Relaxed point defects in Tl2AlInP4 (I-4)

Each is one defect in a periodic cell, named by the atoms that it adds and removes. Nearby atoms may have rearranged, and its site needn't be the most stable one. Unless it was free, the lattice is the bulk crystal's, which may come from another functional.

Al in place of one P atom (Al7In6P23Tl12, charge -2), relaxed in r2SCAN:
48
Lattice="2.9299 -8.7898 -5.8443 2.9299 8.7898 -5.8443 8.7898 -2.9299 5.8443" pbc="T T T"
Tl 5.837 -2.948 -8.834
Tl 5.878 2.966 -8.71
P 7.233 -1.399 -7.321
P 4.426 1.304 -7.324
P 4.474 -4.518 -7.241
Al 5.764 -0.12 -6.015
Al 5.831 -5.859 -5.816
Tl 8.805 -2.888 -5.824
Tl 3.013 2.935 -5.835
Tl 8.741 2.865 -5.664
P 7.203 -4.467 -4.453
P 13.043 -4.471 -4.481
P 4.496 -1.426 -4.489
P 10.38 -1.362 -4.461
Al 7.011 1.342 -4.468
P 4.541 4.52 -4.451
P 4.509 -7.235 -4.414
In 11.674 -2.925 -2.996
Tl 8.709 0.115 -2.986
In 5.892 -8.782 -2.909
Tl 8.791 -5.881 -2.928
In 5.882 -2.909 -2.914
Tl 2.979 0.026 -2.924
In 11.718 2.92 -2.891
In 5.855 2.962 -2.868
P 10.203 -10.133 -1.412
P 7.435 -7.442 -1.396
P 10.191 -4.278 -1.412
P 4.35 -4.221 -1.391
P 1.576 -1.575 -1.402
P 7.462 -1.623 -1.375
P 10.217 1.558 -1.362
P 7.408 4.299 -1.359
P 4.294 1.613 -1.328
Al 8.789 -8.822 -0.034
Tl 11.673 -5.903 0.043
Al 2.956 -2.908 -0.015
Al 8.832 -2.937 0.01
Tl 0.022 0.001 0.001
Tl 5.912 -0.016 -0.02
Al 8.822 2.923 -0.035
P 10.096 -7.447 1.413
P 7.524 -4.303 1.402
P 4.299 -1.533 1.395
P 10.179 -1.532 1.385
P 7.487 1.553 1.381
Tl 5.886 -2.962 2.908
In 8.815 -0.006 2.905

Al in place of one P atom (Al7In6P23Tl12, charge -1, atomic moments summing to 0.5 μB), relaxed in r2SCAN:
48
Lattice="2.9299 -8.7898 -5.8443 2.9299 8.7898 -5.8443 8.7898 -2.9299 5.8443" pbc="T T T"
Tl 5.856 -2.969 -8.818
P 4.411 1.323 -7.359
P 7.226 -1.378 -7.315
P 4.478 -4.531 -7.248
Al 5.7 -0.118 -6.03
Al 11.699 -0.013 -5.875
Al 5.844 -5.862 -5.829
Tl 8.77 -2.887 -5.829
Tl 2.993 2.891 -5.836
Tl 8.768 2.89 -5.698
P 7.21 -4.477 -4.463
P 13.063 -4.46 -4.462
P 4.48 -1.439 -4.496
P 10.309 -1.321 -4.463
Al 7.046 1.345 -4.534
P 4.581 4.453 -4.464
P 4.521 -7.234 -4.431
In 11.643 -2.907 -3.01
In 5.887 -8.774 -2.914
Tl 8.798 -5.878 -2.935
Tl 2.964 -5.815 -2.886
In 5.89 -2.908 -2.939
Tl 2.966 -0.007 -2.93
Tl 8.695 0.172 -2.875
In 11.737 2.927 -2.902
In 5.853 2.976 -2.772
P 10.189 -10.131 -1.395
P 7.428 -7.428 -1.407
P 10.191 -4.275 -1.421
P 4.367 -4.222 -1.411
P 1.573 -1.586 -1.386
P 7.449 -1.62 -1.379
P 4.304 1.571 -1.335
P 10.246 1.588 -1.336
P 7.441 4.313 -1.344
Tl 11.667 -5.91 0.018
Al 2.977 -2.924 -0.019
Al 8.836 -2.938 0
Tl 0.026 0.009 -0.001
Tl 5.909 -0.04 0.012
Al 8.833 2.926 -0.002
P 10.101 -7.445 1.406
P 7.528 -4.303 1.393
P 4.29 -1.547 1.411
P 10.167 -1.545 1.398
P 7.486 1.546 1.384
Tl 5.909 -2.95 2.898
In 8.804 -0.011 2.915

Tl in place of one P atom (Al6In6P23Tl13, charge -2), loosely relaxed in r2SCAN:
48
Lattice="2.9299 -8.7898 -5.8443 2.9299 8.7898 -5.8443 8.7898 -2.9299 5.8443" pbc="T T T"
Tl 5.803 -2.947 -8.866
P 7.269 -1.449 -7.364
P 4.413 1.294 -7.354
P 4.474 -4.521 -7.246
Al 5.692 -0.258 -6.149
Al 5.822 -5.867 -5.813
Tl 8.808 -2.872 -5.773
Tl 3.06 2.916 -5.801
Tl 8.766 2.844 -5.637
P 7.2 -4.478 -4.454
P 13.032 -4.444 -4.484
P 4.482 -1.459 -4.514
P 10.377 -1.322 -4.456
Tl 6.692 1.326 -4.485
P 4.504 -7.235 -4.408
P 4.561 4.558 -4.443
In 11.637 -2.915 -3.009
Tl 8.722 0.184 -2.958
In 5.908 -8.776 -2.921
Tl 8.799 -5.896 -2.941
Tl 2.952 -5.817 -2.864
In 5.879 -2.916 -2.915
Tl 2.992 0.032 -2.943
In 11.737 2.921 -2.869
In 5.808 3.123 -2.726
P 10.225 -10.129 -1.416
P 7.451 -7.451 -1.404
P 10.186 -4.293 -1.414
P 4.36 -4.23 -1.387
P 1.603 -1.562 -1.402
P 7.472 -1.637 -1.385
P 4.297 1.608 -1.307
P 10.275 1.556 -1.318
P 7.46 4.355 -1.309
Al 8.796 -8.833 -0.048
Tl 11.645 -5.939 0.046
Al 2.98 -2.899 -0.026
Al 8.829 -2.949 0.008
Tl 0.035 0.001 -0.01
Tl 5.941 -0.027 -0.027
Al 8.854 2.918 -0.031
P 10.073 -7.466 1.424
P 7.557 -4.305 1.424
P 4.313 -1.53 1.388
P 10.187 -1.536 1.369
P 7.509 1.554 1.366
Tl 5.913 -2.943 2.892
In 8.828 -0.009 2.891

Tl in place of one P atom (Al6In6P23Tl13, charge -1, atomic moments summing to 0.5 μB), loosely relaxed in r2SCAN:
48
Lattice="2.9299 -8.7898 -5.8443 2.9299 8.7898 -5.8443 8.7898 -2.9299 5.8443" pbc="T T T"
Tl 5.848 -2.979 -8.853
P 4.381 1.336 -7.394
P 4.478 -4.528 -7.256
P 7.242 -1.407 -7.35
Al 5.59 -0.243 -6.178
Al 5.828 -5.867 -5.827
Tl 8.769 -2.861 -5.788
Tl 3.028 2.884 -5.789
Tl 8.811 2.868 -5.682
Tl 6.787 1.289 -4.552
P 7.202 -4.481 -4.47
P 13.059 -4.44 -4.451
P 4.457 -1.464 -4.521
P 10.298 -1.278 -4.454
P 4.513 -7.234 -4.423
P 4.617 4.465 -4.441
Tl 8.809 -5.889 -2.963
In 11.606 -2.894 -3.032
In 5.9 -8.766 -2.924
Tl 2.973 -5.803 -2.888
In 5.883 -2.912 -2.946
Tl 2.971 -0.001 -2.941
Tl 8.744 0.23 -2.811
In 5.832 3.073 -2.649
P 10.207 -10.135 -1.397
P 7.455 -7.435 -1.426
P 10.184 -4.286 -1.431
P 4.383 -4.23 -1.404
P 1.6 -1.579 -1.38
P 7.453 -1.625 -1.389
P 4.297 1.566 -1.313
P 10.313 1.612 -1.284
P 7.475 4.367 -1.295
Al 8.774 -8.816 -0.046
Tl 11.638 -5.943 0.009
Al 3 -2.926 -0.023
Al 8.836 -2.943 -0.007
Tl 0.034 0.003 -0.007
Tl 5.924 -0.05 0.011
Al 8.859 2.939 0.008
P 10.082 -7.464 1.41
P 7.56 -4.295 1.411
P 4.299 -1.549 1.41
P 10.169 -1.549 1.387
P 7.51 1.543 1.365
Tl 5.926 -2.942 2.889
In 8.811 -0.014 2.907
In 8.835 -5.854 2.95

In in place of one P atom (Al6In7P23Tl12, charge -2), relaxed in r2SCAN:
48
Lattice="2.9299 -8.7898 -5.8443 2.9299 8.7898 -5.8443 8.7898 -2.9299 5.8443" pbc="T T T"
Tl 5.818 -2.954 -8.853
P 7.243 -1.427 -7.35
P 4.406 1.306 -7.349
P 4.466 -4.517 -7.242
Al 5.705 -0.195 -6.103
Al 5.816 -5.863 -5.812
Tl 8.798 -2.872 -5.798
Tl 3.05 2.928 -5.803
Tl 8.788 2.885 -5.671
P 7.195 -4.472 -4.457
P 13.036 -4.465 -4.485
P 4.481 -1.437 -4.507
P 10.387 -1.346 -4.463
In 6.887 1.32 -4.479
P 4.499 -7.236 -4.408
P 4.56 4.545 -4.442
In 11.655 -2.929 -3.009
In 5.895 -8.778 -2.915
Tl 8.798 -5.885 -2.944
Tl 2.948 -5.819 -2.864
In 5.878 -2.906 -2.925
Tl 2.983 0.03 -2.932
Tl 8.757 0.12 -2.939
In 11.728 2.916 -2.878
In 5.818 3.045 -2.783
P 10.213 -10.133 -1.415
P 7.448 -7.444 -1.409
P 10.186 -4.287 -1.413
P 4.359 -4.221 -1.395
P 1.587 -1.568 -1.402
P 7.461 -1.634 -1.373
P 4.287 1.607 -1.308
P 10.259 1.554 -1.327
P 7.426 4.332 -1.328
Al 8.792 -8.826 -0.046
Al 2.97 -2.902 -0.024
Al 8.834 -2.939 0.011
Tl 0.024 -0.002 -0.006
Tl 5.923 -0.02 -0.018
Al 8.836 2.921 -0.039
Tl 11.652 -5.923 0.052
P 10.076 -7.461 1.42
P 7.553 -4.294 1.423
P 4.302 -1.533 1.393
P 10.185 -1.53 1.375
P 7.501 1.554 1.368
Tl 5.892 -2.955 2.903
In 8.819 -0.008 2.897

In in place of one P atom (Al6In7P23Tl12, charge -1, atomic moments summing to 0.6 μB), relaxed in r2SCAN:
48
Lattice="2.9299 -8.7898 -5.8443 2.9299 8.7898 -5.8443 8.7898 -2.9299 5.8443" pbc="T T T"
Tl 5.846 -2.977 -8.84
P 4.387 1.331 -7.386
P 4.473 -4.527 -7.251
P 7.228 -1.4 -7.339
Al 5.632 -0.186 -6.118
Al 5.828 -5.866 -5.827
Tl 8.765 -2.871 -5.807
Tl 3.024 2.888 -5.803
Tl 8.818 2.916 -5.708
P 7.201 -4.481 -4.469
P 13.059 -4.455 -4.461
P 4.461 -1.45 -4.516
P 10.308 -1.305 -4.46
In 6.943 1.315 -4.54
P 4.605 4.466 -4.45
P 4.511 -7.235 -4.424
Tl 8.805 -5.884 -2.955
In 5.883 -2.904 -2.953
In 11.624 -2.91 -3.027
In 5.889 -8.771 -2.917
Tl 2.966 -5.81 -2.886
Tl 2.967 -0.004 -2.938
Tl 8.753 0.168 -2.813
In 5.825 3.041 -2.696
P 10.197 -10.133 -1.397
P 7.443 -7.428 -1.42
P 10.187 -4.286 -1.426
P 4.376 -4.219 -1.415
P 1.585 -1.581 -1.384
P 7.446 -1.631 -1.377
P 4.294 1.567 -1.319
P 10.291 1.595 -1.298
P 7.456 4.345 -1.315
Al 8.768 -8.81 -0.041
Tl 11.645 -5.932 0.022
Al 2.99 -2.922 -0.025
Al 8.842 -2.94 -0.003
Tl 0.027 0.005 -0.005
Tl 5.916 -0.041 0.014
Al 8.845 2.93 -0.002
P 10.081 -7.463 1.41
P 7.558 -4.288 1.412
P 4.292 -1.547 1.41
P 10.171 -1.543 1.39
P 7.501 1.544 1.37
In 8.82 -5.864 2.949
Tl 5.912 -2.944 2.895
In 8.807 -0.014 2.91

In in place of one Tl atom (Al6In7P24Tl11, charge -1, atomic moments summing to 0.5 μB), relaxed in r2SCAN:
48
Lattice="2.9299 -8.7898 -5.8443 2.9299 8.7898 -5.8443 8.7898 -2.9299 5.8443" pbc="T T T"
Tl 5.867 0.004 -11.674
Tl 5.86 -2.927 -8.768
P 4.516 1.347 -7.274
P 4.486 -4.533 -7.246
P 7.24 -1.331 -7.242
Al 5.86 0.004 -5.863
Al 5.854 -5.861 -5.848
Tl 2.932 -2.934 -5.831
Tl 8.796 -2.932 -5.834
Tl 2.941 2.925 -5.844
Tl 8.783 2.93 -5.849
P 4.534 -1.361 -4.453
P 4.524 -7.209 -4.42
P 7.183 -4.486 -4.447
P 13.041 -4.491 -4.449
P 10.396 -1.371 -4.445
P 7.177 1.372 -4.448
P 4.533 4.49 -4.447
In 5.864 -8.791 -2.923
In 2.932 -5.861 -2.93
Tl 8.793 -5.853 -2.923
In 5.851 -2.93 -2.93
In 11.727 -2.927 -2.924
Tl 2.927 0.005 -2.925
Tl 8.783 -0.001 -2.924
In 5.855 2.93 -2.922
P 10.169 -10.117 -1.403
P 7.425 -7.463 -1.4
P 4.276 -4.274 -1.431
P 10.174 -4.255 -1.397
P 1.553 -1.599 -1.401
P 7.408 -1.609 -1.401
P 4.301 1.602 -1.395
P 10.164 1.598 -1.401
P 7.415 4.256 -1.401
Al 8.796 -8.794 -0.004
Al 2.925 -2.938 -0.019
Al 8.788 -2.934 -0.012
Tl 5.862 -0.001 0.008
Al 8.79 2.927 -0.013
P 10.133 -7.442 1.42
P 7.465 -4.307 1.388
P 4.251 -1.564 1.39
P 10.113 -1.557 1.389
P 7.465 1.561 1.394
In 8.791 -5.866 2.918
Tl 5.863 -2.931 2.919
In 8.792 0.002 2.915
